Relaxed surfaces of YN2Li3 (Ia-3)

Miller indices refer to the conventional cell with roughly a = 10.4 Å. A slab's termination, or an adsorbate's site, needn't be the most stable one. Unless it was free, the lattice is the bulk crystal's, which may come from another functional.

A (111) slab (96 Li, 64 N and 32 Y atoms), relaxed in r2SCAN:
192
Lattice="14.7672 0 0 7.3836 12.7888 0 0 0 26.3914" pbc="T T F"
Li 8.795 0.741 7.771
Li 2.124 0.789 7.806
Li 13.022 1.445 7.806
Li 3.628 4.801 7.771
Li 9.728 7.246 7.771
Li 7.004 10.555 7.806
Y 5.472 0.988 7.865
Y 11.175 4.245 7.865
Y 5.503 7.555 7.865
Li 14.46 4.137 8.041
Li 18.721 10.454 8.041
Li 11.12 10.986 8.041
Y 7.384 4.263 8.125
Li 12.762 7.34 8.184
Li 16.797 7.382 8.184
Li 14.743 10.856 8.184
N 7.352 2.061 8.539
N 9.306 5.337 8.539
N 5.492 5.391 8.539
N 12.9 5.292 8.645
N 18.501 8.525 8.645
N 12.901 11.76 8.645
N 14.747 2.129 8.683
N 16.686 5.311 8.73
Li 14.847 6.412 8.708
N 11.024 8.471 8.73
N 14.767 8.526 8.703
Li 12.897 9.514 8.708
Li 16.558 9.652 8.708
N 9.238 11.741 8.683
N 20.317 11.707 8.683
N 16.592 11.795 8.73
N 3.714 1.925 8.788
N 11.243 2.254 8.788
N 7.194 8.61 8.788
Y 11.095 0.027 9.427
Y 1.859 3.167 9.427
Y 9.196 9.595 9.427
Y 0 0 9.479
Li 3.259 0.03 9.638
Li 7.708 0.037 9.607
Li 9.276 2.611 9.558
Li 13.111 2.808 9.638
Li 5.007 3.45 9.558
Li 3.562 6.095 9.607
Li 7.868 6.728 9.558
Li 10.881 6.656 9.607
Li 5.78 9.951 9.638
Li 6.965 2.04 10.583
Li 9.518 5.012 10.583
Li 5.667 5.737 10.583
Li 16.302 5.728 10.689
Li 11.577 8.595 10.689
Li 16.423 11.254 10.689
Li 4.071 1.791 10.922
Li 11.181 2.63 10.922
Y 13 5.309 10.937
Li 6.899 8.368 10.922
Y 14.767 8.526 10.917
Y 18.437 8.604 10.937
Y 12.865 11.665 10.937
Li 14.727 2.296 11.449
Li 20.182 11.606 11.449
Li 9.393 11.676 11.449
N 5.527 3.214 11.528
N 9.22 3.18 11.528
N 7.403 6.395 11.528
N 7.302 0.042 11.668
N 12.947 3.174 11.726
N 16.594 3.167 11.712
N 11.08 6.303 11.668
N 3.768 6.444 11.668
N 9.213 9.624 11.712
N 20.312 9.626 11.726
N 11.043 12.778 11.726
N 18.495 12.787 11.712
N 0 0 11.764
N 14.786 6.384 11.762
N 12.903 9.581 11.762
N 16.613 9.613 11.762
Li 12.785 1.092 11.984
Li 1.936 1.171 11.984
Li 7.429 10.526 11.984
Y 7.384 4.263 12.344
Y 9.215 1.058 12.394
Y 3.693 4.28 12.394
Y 9.244 7.451 12.394
Li 15.244 4.456 12.532
Li 11.004 10.148 12.532
Li 18.054 10.974 12.532
Li 5.799 1.412 12.56
Li 10.645 4.316 12.56
Li 5.707 7.061 12.56
Li 16.502 7.125 12.679
Li 12.686 7.724 12.679
Li 15.114 10.729 12.679
Li 14.421 6.323 13.712
Li 16.848 9.327 13.712
Li 13.033 9.927 13.712
Li 16.352 2.851 13.831
Li 9.061 9.991 13.831
Li 18.889 12.736 13.831
Li 11.481 6.078 13.859
Li 18.531 6.904 13.859
Li 14.29 12.596 13.859
Y 0 0 14.047
Y 12.936 3.205 13.997
Y 20.291 9.601 13.997
Y 11.075 12.772 13.997
Li 5.447 3.092 14.408
Li 9.366 3.171 14.408
Li 7.338 6.525 14.408
N 7.384 4.263 14.627
N 12.922 7.439 14.63
N 16.631 7.471 14.63
N 14.749 10.668 14.63
N 5.557 1.096 14.679
N 9.204 1.089 14.665
N 14.848 4.221 14.724
N 3.725 4.274 14.665
N 11.039 4.265 14.679
N 5.554 7.428 14.679
N 9.223 7.426 14.665
N 10.999 10.608 14.724
N 18.454 10.748 14.724
N 1.856 1.049 14.863
N 12.931 1.083 14.863
Li 7.424 1.966 14.942
Li 5.375 5.376 14.942
Li 9.352 5.446 14.942
N 7.364 10.657 14.863
Li 10.97 1.633 15.469
Li 3.313 2.472 15.469
Y 16.669 5.387 15.454
Y 11.098 8.448 15.454
Y 14.767 8.526 15.475
Li 7.868 8.684 15.469
Y 16.535 11.743 15.454
Li 13.112 5.797 15.702
Li 17.958 8.456 15.702
Li 13.232 11.324 15.702
Li 15.186 2.223 15.809
Li 9.1 11.315 15.809
Li 20.016 12.04 15.809
Li 2.377 0.813 16.834
Li 9.039 1.455 16.754
Li 12.875 1.652 16.834
Li 4.124 4.233 16.754
Li 14.443 4.226 16.785
Li 8.987 7.101 16.754
Li 6.899 10.324 16.834
Li 18.653 10.395 16.785
Li 11.205 10.956 16.785
Y 7.384 4.263 16.912
Y 5.524 1.096 16.964
Y 11.056 4.236 16.964
Y 5.571 7.457 16.964
N 10.908 2.009 17.603
N 3.67 2.338 17.603
N 7.573 8.442 17.603
N 7.403 2.134 17.708
N 5.53 5.31 17.708
N 9.218 5.345 17.708
N 12.942 5.257 17.661
N 16.634 5.292 17.747
Li 12.977 7.4 17.684
Li 16.638 7.538 17.684
N 11.033 8.526 17.747
N 14.767 8.526 17.688
N 18.511 8.58 17.661
Li 14.687 10.64 17.684
N 12.848 11.741 17.661
N 16.634 11.759 17.747
N 14.799 2.202 17.852
N 9.275 11.66 17.852
N 20.228 11.715 17.852
Li 14.792 6.196 18.208
Li 12.737 9.669 18.208
Li 16.773 9.712 18.208
Y 0 0 18.267
Li 7.691 0.126 18.35
Li 3.647 6.065 18.35
Li 10.813 6.598 18.35
Y 10.976 0.018 18.526
Y 1.911 3.274 18.526
Y 9.264 9.496 18.526
Li 9.129 2.818 18.586
Li 5.259 3.474 18.586
Li 13.356 3.522 18.62
Li 7.763 6.497 18.586
Li 19.807 9.805 18.62
Li 11.139 12.25 18.62
